Relaxed structures: Cmcm ZrGe2(010) on F-43m InAs(100)

5 cells of ZrGe2(010) on 4 of InAs(100), with [10-2] along [01-1]; the film is strained by +2.3% and +1.1% in the plane and −1.1% along its normal. The learned potential PET-MAD placed the film on the substrate, for up to three pairs of terminations. DFT then relaxed up to 6 Å on each side of the interface, with the rest of the substrate held and the rest of the film rigid, and the same atoms of each slab alone.

The interface (32 As, 40 Ge, 32 In and 20 Zr atoms), relaxed in r2SCAN+rVV10:
124
Lattice="0 8.6093 0 -8.6093 0 0 0 0 51.84" pbc="T T F"
As -2.156 0.004 6.643
As -6.461 4.309 6.643
In -2.152 1.643 8.573
In -6.458 2.656 8.559
In -6.457 5.948 8.573
In -2.154 6.961 8.559
As -8.605 2.158 10.013
As -4.31 2.157 10.012
As -4.301 6.463 10.013
As -0.005 6.462 10.012
In -8.585 0.006 11.56
In -4.329 0.006 11.56
In -4.281 4.311 11.56
In -0.025 4.31 11.56
As -6.457 0 13.073
As -2.152 0 13.073
As -6.457 4.305 13.073
As -2.152 4.305 13.073
In -6.457 2.152 14.595
In -2.152 2.152 14.595
In -6.457 6.457 14.595
In -2.152 6.457 14.595
As -4.305 2.152 16.116
As 0 2.152 16.116
As -4.305 6.457 16.116
As 0 6.457 16.116
In -4.305 0 17.638
In 0 0 17.638
In -4.305 4.305 17.638
In 0 4.305 17.638
As -6.457 0 19.16
As -2.152 0 19.16
As -6.457 4.305 19.16
As -2.152 4.305 19.16
In -6.457 2.152 20.682
In -2.152 2.152 20.682
In -6.457 6.457 20.682
In -2.152 6.457 20.682
As -4.305 2.152 22.204
As 0 2.152 22.204
As -4.305 6.457 22.204
As 0 6.457 22.204
In -4.305 0 23.726
In 0 0 23.726
In -4.305 4.305 23.726
In 0 4.305 23.726
As -6.457 0 25.248
As -2.152 0 25.248
As -6.457 4.305 25.248
As -2.152 4.305 25.248
In -6.448 2.114 26.773
In -2.127 2.2 26.783
In -2.177 6.409 26.783
In -6.464 6.495 26.773
As -8.592 2.093 28.327
As -4.299 2.3 28.276
As -0.003 6.309 28.274
As -4.32 6.514 28.327
In -3.842 0.143 29.728
In -0.463 8.465 29.728
In -7.964 4.196 29.864
In -4.946 4.415 29.869
As -6.456 8.598 30.678
As -2.15 4.289 30.757
Ge -2.153 8.598 31.857
Ge -7.288 1.726 32.284
Ge -3.879 3.391 32.327
Ge -0.428 5.196 32.324
Ge -5.627 6.861 32.284
Zr -6.458 4.294 32.799
Zr -4.723 0.814 32.932
Zr -1.313 2.538 32.937
Zr -2.994 6.048 32.935
Zr -8.192 7.774 32.932
Ge -6.457 8.598 35.049
Ge -0.431 0.817 35.081
Ge -2.979 1.708 35.076
Ge -5.588 2.581 35.06
Ge -8.178 3.41 35.055
Ge -2.152 4.293 35.065
Ge -4.737 5.176 35.055
Ge -7.327 6.006 35.06
Ge -1.326 6.878 35.075
Ge -3.874 7.77 35.08
Zr -7.318 1.711 37.234
Zr -3.875 3.433 37.234
Zr -0.431 5.154 37.234
Zr -5.596 6.876 37.234
Zr -2.153 8.598 37.234
Ge -4.735 0.85 37.931
Ge -1.291 2.572 37.931
Ge -6.457 4.293 37.931
Ge -3.013 6.015 37.931
Ge -8.179 7.737 37.931
Ge -3.011 1.707 39.661
Ge -8.177 3.429 39.661
Ge -4.733 5.151 39.661
Ge -1.289 6.873 39.661
Ge -6.455 8.595 39.661
Zr -0.428 0.847 40.362
Zr -5.594 2.568 40.362
Zr -2.15 4.29 40.362
Zr -7.316 6.012 40.362
Zr -3.872 7.734 40.362
Ge -4.732 0.847 42.561
Ge -7.313 1.711 42.561
Ge -1.288 2.569 42.561
Ge -3.869 3.433 42.561
Ge -6.454 4.291 42.561
Ge -0.426 5.155 42.561
Ge -3.01 6.013 42.561
Ge -5.591 6.877 42.561
Ge -8.175 7.735 42.561
Ge -2.148 8.599 42.561
Zr -3.018 1.708 44.698
Zr -8.183 3.43 44.698
Zr -4.739 5.152 44.698
Zr -1.296 6.873 44.698
Zr -6.461 8.595 44.698
Ge -0.432 0.848 45.2
Ge -5.598 2.57 45.2
Ge -2.154 4.292 45.2
Ge -7.32 6.013 45.2
Ge -3.876 7.735 45.2

The strained slab of Cmcm ZrGe2(010) alone (40 Ge and 20 Zr atoms), relaxed in r2SCAN+rVV10:
60
Lattice="0 8.6093 0 -8.6093 0 0 0 0 26.88" pbc="T T F"
Ge -7.318 1.707 7.195
Ge -3.873 3.43 7.195
Ge -0.429 5.151 7.195
Ge -5.596 6.873 7.213
Ge -2.153 8.595 7.194
Zr -4.736 0.847 7.739
Zr -1.291 2.568 7.74
Zr -6.454 4.289 7.739
Zr -3.013 6.014 7.739
Zr -8.179 7.732 7.739
Ge -0.428 0.848 9.902
Ge -3.01 1.707 9.896
Ge -5.594 2.569 9.903
Ge -8.178 3.43 9.896
Ge -2.151 4.289 9.902
Ge -4.734 5.151 9.893
Ge -7.316 6.013 9.9
Ge -1.29 6.873 9.896
Ge -3.872 7.734 9.9
Ge -6.455 8.595 9.893
Zr -7.316 1.708 12.065
Zr -3.873 3.43 12.065
Zr -0.429 5.152 12.065
Zr -5.595 6.873 12.065
Zr -2.151 8.595 12.065
Ge -4.733 0.847 12.762
Ge -1.29 2.569 12.762
Ge -6.455 4.29 12.762
Ge -3.011 6.012 12.762
Ge -8.177 7.734 12.762
Ge -3.009 1.704 14.492
Ge -8.175 3.426 14.492
Ge -4.731 5.148 14.492
Ge -1.288 6.87 14.492
Ge -6.453 8.592 14.492
Zr -0.426 0.844 15.193
Zr -5.592 2.566 15.193
Zr -2.148 4.287 15.193
Zr -7.314 6.009 15.193
Zr -3.87 7.731 15.193
Ge -4.73 0.844 17.392
Ge -7.311 1.708 17.392
Ge -1.286 2.566 17.392
Ge -3.868 3.43 17.392
Ge -6.452 4.288 17.392
Ge -0.424 5.152 17.392
Ge -3.008 6.01 17.392
Ge -5.59 6.874 17.392
Ge -8.174 7.732 17.392
Ge -2.146 8.596 17.392
Zr -3.016 1.705 19.529
Zr -8.181 3.427 19.529
Zr -4.738 5.149 19.529
Zr -1.294 6.871 19.529
Zr -6.46 8.592 19.529
Ge -0.43 0.845 20.031
Ge -5.596 2.567 20.031
Ge -2.152 4.289 20.031
Ge -7.318 6.011 20.031
Ge -3.874 7.732 20.031

The interface (32 As, 40 Ge, 32 In and 20 Zr atoms), relaxed in r2SCAN+rVV10:
124
Lattice="0 8.6093 0 -8.6093 0 0 0 0 50.4" pbc="T T F"
In -4.298 4.301 6.912
In -8.603 8.605 6.912
As -6.111 0.003 7.037
As -2.489 0.003 7.037
As -6.793 4.307 7.037
As -1.806 4.308 7.037
In -6.456 2.156 8.638
In -2.152 2.154 8.636
In -6.457 6.458 8.636
In -2.151 6.461 8.638
As 0 2.145 10.172
As -4.304 2.159 10.174
As -4.305 6.45 10.172
As 0 6.464 10.174
In -4.305 0 11.682
In 0 0 11.682
In -4.305 4.305 11.682
In 0 4.305 11.682
As -6.457 0 13.204
As -2.152 0 13.204
As -6.457 4.305 13.204
As -2.152 4.305 13.204
In -6.457 2.152 14.726
In -2.152 2.152 14.726
In -6.457 6.457 14.726
In -2.152 6.457 14.726
As -4.305 2.152 16.248
As 0 2.152 16.248
As -4.305 6.457 16.248
As 0 6.457 16.248
In -4.305 0 17.77
In 0 0 17.77
In -4.305 4.305 17.77
In 0 4.305 17.77
As -6.457 0 19.292
As -2.152 0 19.292
As -6.457 4.305 19.292
As -2.152 4.305 19.292
In -6.457 2.152 20.814
In -2.152 2.152 20.814
In -6.457 6.457 20.814
In -2.152 6.457 20.814
As -4.305 2.152 22.336
As 0 2.152 22.336
As -4.305 6.457 22.336
As 0 6.457 22.336
In -4.305 0 23.858
In 0 0 23.858
In -4.305 4.305 23.858
In 0 4.305 23.858
As -2.141 0.017 25.298
As -6.473 4.258 25.389
As -2.176 4.345 25.442
As -6.429 8.574 25.397
In -2.139 2.101 26.9
In -6.454 6.399 26.948
In -2.267 6.588 26.924
In -6.357 2.117 26.987
As -0.017 6.858 28.371
As -8.548 2 28.528
As -4.34 6.651 28.646
In -4.06 1.227 28.724
As -5.09 3.98 28.754
In -1.057 4.398 28.858
Zr -6.71 3.008 30.733
Zr -1.475 1.261 30.827
Zr -3.356 4.679 30.8
Zr -4.93 8.081 30.943
Zr -8.432 6.432 31.013
Ge -7.506 0.376 31.24
Ge -5.917 5.555 31.401
Ge -2.364 7.284 31.379
Ge -4.086 2.099 31.482
Ge -0.697 3.836 31.553
Ge -5.852 1.256 33.176
Ge -4.106 6.411 33.183
Ge -0.652 8.176 33.162
Ge -2.395 2.97 33.29
Ge -7.541 4.699 33.266
Zr -3.256 0.392 33.911
Zr -8.405 2.122 33.914
Zr -4.972 3.844 33.919
Zr -1.539 5.562 33.913
Zr -6.681 7.292 33.918
Ge -7.553 0.395 36.074
Ge -1.526 1.26 36.075
Ge -4.109 2.117 36.074
Ge -6.692 2.981 36.075
Ge -0.665 3.839 36.074
Ge -3.248 4.703 36.075
Ge -5.831 5.561 36.074
Ge -8.414 6.425 36.075
Ge -2.387 7.283 36.074
Ge -4.97 8.147 36.075
Zr -5.831 1.26 38.251
Zr -2.387 2.982 38.251
Zr -7.553 4.704 38.251
Zr -4.109 6.426 38.251
Zr -0.666 8.148 38.251
Ge -3.248 0.399 38.948
Ge -8.414 2.121 38.948
Ge -4.97 3.843 38.948
Ge -1.526 5.565 38.948
Ge -6.692 7.286 38.948
Ge -1.529 1.251 40.814
Ge -6.695 2.973 40.814
Ge -3.251 4.695 40.814
Ge -8.417 6.417 40.814
Ge -4.973 8.139 40.814
Zr -7.557 0.391 41.235
Zr -4.113 2.112 41.235
Zr -0.669 3.834 41.235
Zr -5.835 5.556 41.235
Zr -2.391 7.278 41.235
Ge -3.247 0.402 43.515
Ge -5.833 1.256 43.516
Ge -8.412 2.124 43.515
Ge -2.39 2.978 43.516
Ge -4.969 3.846 43.515
Ge -7.555 4.7 43.516
Ge -1.525 5.568 43.515
Ge -4.111 6.422 43.516
Ge -6.691 7.289 43.515
Ge -0.668 8.144 43.516

The strained slab of Cmcm ZrGe2(010) alone (40 Ge and 20 Zr atoms), relaxed in r2SCAN+rVV10:
60
Lattice="0 8.6093 0 -8.6093 0 0 0 0 25.6" pbc="T T F"
Ge -7.548 0.388 6.546
Ge -4.1 2.119 6.54
Ge -0.652 3.834 6.537
Ge -2.386 7.282 6.537
Zr -1.52 1.253 6.623
Zr -6.686 2.967 6.629
Zr -3.231 4.697 6.627
Zr -8.419 6.418 6.627
Zr -4.962 8.149 6.629
Ge -5.824 5.558 6.651
Ge -5.83 1.25 8.686
Ge -2.385 2.974 8.68
Ge -7.562 4.689 8.696
Ge -4.099 6.42 8.697
Ge -0.667 8.135 8.68
Zr -3.247 0.391 9.465
Zr -8.413 2.109 9.465
Zr -4.971 3.836 9.467
Zr -1.525 5.555 9.467
Zr -6.689 7.274 9.467
Ge -7.552 0.387 11.611
Ge -1.526 1.251 11.612
Ge -4.109 2.109 11.611
Ge -6.691 2.973 11.612
Ge -0.665 3.831 11.611
Ge -3.248 4.695 11.612
Ge -5.83 5.553 11.611
Ge -8.413 6.417 11.612
Ge -2.387 7.274 11.611
Ge -4.97 8.139 11.612
Zr -5.831 1.252 13.788
Zr -2.387 2.974 13.788
Zr -7.553 4.696 13.788
Zr -4.109 6.418 13.788
Zr -0.665 8.139 13.788
Ge -3.248 0.391 14.485
Ge -8.413 2.113 14.485
Ge -4.97 3.835 14.485
Ge -1.526 5.556 14.485
Ge -6.691 7.278 14.485
Ge -1.529 1.243 16.351
Ge -6.694 2.965 16.351
Ge -3.251 4.687 16.351
Ge -8.416 6.409 16.351
Ge -4.972 8.131 16.351
Zr -7.556 0.382 16.772
Zr -4.113 2.104 16.772
Zr -0.669 3.826 16.772
Zr -5.835 5.548 16.772
Zr -2.391 7.27 16.772
Ge -3.246 0.394 19.053
Ge -5.833 1.248 19.054
Ge -8.412 2.116 19.053
Ge -2.389 2.97 19.054
Ge -4.968 3.838 19.053
Ge -7.555 4.692 19.054
Ge -1.524 5.56 19.053
Ge -4.111 6.414 19.054
Ge -6.69 7.281 19.053
Ge -0.667 8.136 19.054

The interface (32 As, 40 Ge, 32 In and 20 Zr atoms), relaxed in r2SCAN+rVV10:
124
Lattice="0 8.6093 0 -8.6093 0 0 0 0 51.84" pbc="T T F"
As -2.156 0.004 6.749
As -6.461 4.309 6.749
In -2.152 1.643 8.679
In -6.458 2.656 8.665
In -6.457 5.948 8.679
In -2.154 6.961 8.665
As -8.605 2.158 10.119
As -4.31 2.157 10.118
As -4.301 6.463 10.119
As -0.005 6.462 10.118
In -8.585 0.006 11.666
In -4.329 0.006 11.666
In -4.281 4.311 11.666
In -0.025 4.31 11.666
As -6.457 0 13.178
As -2.152 0 13.178
As -6.457 4.305 13.178
As -2.152 4.305 13.178
In -6.457 2.152 14.7
In -2.152 2.152 14.7
In -6.457 6.457 14.7
In -2.152 6.457 14.7
As -4.305 2.152 16.222
As 0 2.152 16.222
As -4.305 6.457 16.222
As 0 6.457 16.222
In -4.305 0 17.744
In 0 0 17.744
In -4.305 4.305 17.744
In 0 4.305 17.744
As -6.457 0 19.266
As -2.152 0 19.266
As -6.457 4.305 19.266
As -2.152 4.305 19.266
In -6.457 2.152 20.788
In -2.152 2.152 20.788
In -6.457 6.457 20.788
In -2.152 6.457 20.788
As -4.305 2.152 22.31
As 0 2.152 22.31
As -4.305 6.457 22.31
As 0 6.457 22.31
In -4.305 0 23.832
In 0 0 23.832
In -4.305 4.305 23.832
In 0 4.305 23.832
As -6.457 0 25.354
As -2.152 0 25.354
As -6.457 4.305 25.354
As -2.152 4.305 25.354
In -2.173 6.424 26.812
In -6.433 6.49 26.812
In -6.397 2.104 26.963
In -2.212 2.201 26.963
As -8.608 6.454 28.214
As -4.303 6.457 28.33
As 0 2.151 28.474
As -4.304 2.153 28.625
In -8.215 4.405 29.872
In -0.389 8.505 29.87
In -4.966 4.472 30.004
In -3.638 8.444 30.004
As -2.202 5.12 30.659
As -6.401 7.793 30.656
Zr 0 2.157 32.422
Zr -6.819 5.574 32.4
Zr -1.787 7.346 32.4
Zr -5.163 0.411 32.628
Zr -3.445 3.901 32.631
Ge -2.57 1.325 32.846
Ge -6.038 2.986 32.852
Ge -0.801 4.756 32.893
Ge -7.807 8.168 32.884
Ge -4.304 6.461 33.103
Ge -6.913 1.304 34.767
Ge -1.693 3.009 34.768
Ge -5.202 4.715 34.799
Ge -8.607 6.463 34.797
Ge -3.403 8.209 34.796
Zr -0.86 0.431 35.517
Zr -4.303 2.157 35.512
Zr -7.747 3.883 35.517
Zr -2.558 5.595 35.496
Zr -6.047 7.329 35.496
Ge -5.165 0.436 37.659
Ge -2.579 1.297 37.658
Ge 0 2.158 37.659
Ge -6.023 3.018 37.658
Ge -3.444 3.88 37.659
Ge -0.857 4.74 37.658
Ge -6.887 5.601 37.659
Ge -4.301 6.462 37.658
Ge -1.722 7.323 37.659
Ge -7.745 8.184 37.658
Zr -6.888 1.297 39.835
Zr -1.722 3.019 39.835
Zr -5.166 4.741 39.835
Zr 0 6.463 39.835
Zr -3.444 8.184 39.835
Ge -0.861 0.436 40.532
Ge -4.305 2.158 40.532
Ge -7.749 3.879 40.532
Ge -2.583 5.601 40.532
Ge -6.027 7.323 40.532
Ge -5.157 0.439 42.398
Ge -8.601 2.16 42.398
Ge -3.435 3.882 42.398
Ge -6.879 5.604 42.398
Ge -1.714 7.326 42.398
Zr -2.575 1.3 42.819
Zr -6.018 3.022 42.819
Zr -0.853 4.744 42.819
Zr -4.296 6.466 42.819
Zr -7.74 8.188 42.819
Ge -0.864 0.434 45.099
Ge -6.884 1.299 45.1
Ge -4.308 2.156 45.099
Ge -1.719 3.021 45.1
Ge -7.752 3.878 45.099
Ge -5.162 4.743 45.1
Ge -2.586 5.6 45.099
Ge -8.606 6.465 45.1
Ge -6.03 7.322 45.099
Ge -3.441 8.187 45.1
